Relaxed crystal structures

KMnTe2 (I-4m2), relaxed in PBE:
{"group": "I-4m2", "cell": {"a": 4.332, "c": 14.328}, "sites": [["K", "2a", 0, 0, 0], ["Mn", "2c", 0, 0.5, 0.25], ["Te", "4e", 0, 0, 0.3553]]}

CsMnTe2 (I-4m2), relaxed in PBE:
{"group": "I-4m2", "cell": {"a": 4.44, "c": 15.391}, "sites": [["Cs", "2a", 0, 0, 0], ["Mn", "2c", 0, 0.5, 0.25], ["Te", "4e", 0, 0, 0.3438]]}

LiMnTe2 (P3m1), relaxed in PBE:
{"group": "P3m1", "cell": {"a": 4.275, "c": 7.7}, "sites": [["Mn", "1b", "1/3", "2/3", 0], ["Te", "1b", "1/3", "2/3", 0.3312], ["Li", "1c", "2/3", "1/3", 0.4909], ["Te", "1c", "2/3", "1/3", 0.8569]]}

LiMg2MnTe4 (I-42m), relaxed in PBE:
{"group": "I-42m", "cell": {"a": 6.434, "c": 12.58}, "sites": [["Mn", "2a", 0, 0, 0], ["Li", "2b", 0, 0, 0.5], ["Mg", "4d", 0, 0.5, 0.25], ["Te", "8i", 0.2409, 0.2409, 0.1186]]}

NaMg2MnTe4 (Pmn21), relaxed in PBE:
{"group": "Pmn2_1", "cell": {"a": 9.11, "b": 8.064, "c": 7.676}, "sites": [["Mn", "2a", 0, 0.824, 0], ["Na", "2a", 0.5, 0.8503, 0.9985], ["Mg", "4b", 0.2452, 0.3339, 0.9968], ["Te", "4b", 0.2213, 0.6586, 0.8633], ["Te", "2a", 0, 0.1421, 0.9041], ["Te", "2a", 0.5, 0.2051, 0.8444]]}

Mg2MnCrTe4 (I-42m), relaxed in PBE:
{"group": "I-42m", "cell": {"a": 6.436, "c": 12.616}, "sites": [["Mn", "2a", 0, 0, 0], ["Cr", "2b", 0, 0, 0.5], ["Mg", "4d", 0, 0.5, 0.25], ["Te", "8i", 0.249, 0.249, 0.1182]]}

Li2MnAlTe4 (I-4), relaxed in PBE:
{"group": "I-4", "cell": {"a": 6.542, "c": 11.396}, "sites": [["Li", "2a", 0, 0, 0], ["Li", "2c", 0, 0.5, 0.25], ["Mn", "2b", 0, 0, 0.5], ["Al", "2d", 0, 0.5, 0.75], ["Te", "8g", 0.2689, 0.2461, 0.1218]]}

LiMg3MnTe5 (C2221), relaxed in PBE:
{"group": "C222_1", "cell": {"a": 6.325, "b": 32.505, "c": 6.406}, "sites": [["Mn", "4b", 0, 0.6501, 0.25], ["Li", "4b", 0, 0.8484, 0.25], ["Mg", "4b", 0, 0.0524, 0.25], ["Mg", "4b", 0, 0.4493, 0.25], ["Mg", "4b", 0, 0.2496, 0.25], ["Te", "4a", 0.7552, 0, 0], ["Te", "8c", 0.7414, 0.1035, 0.4955], ["Te", "8c", 0.7371, 0.1984, 0.0105]]}
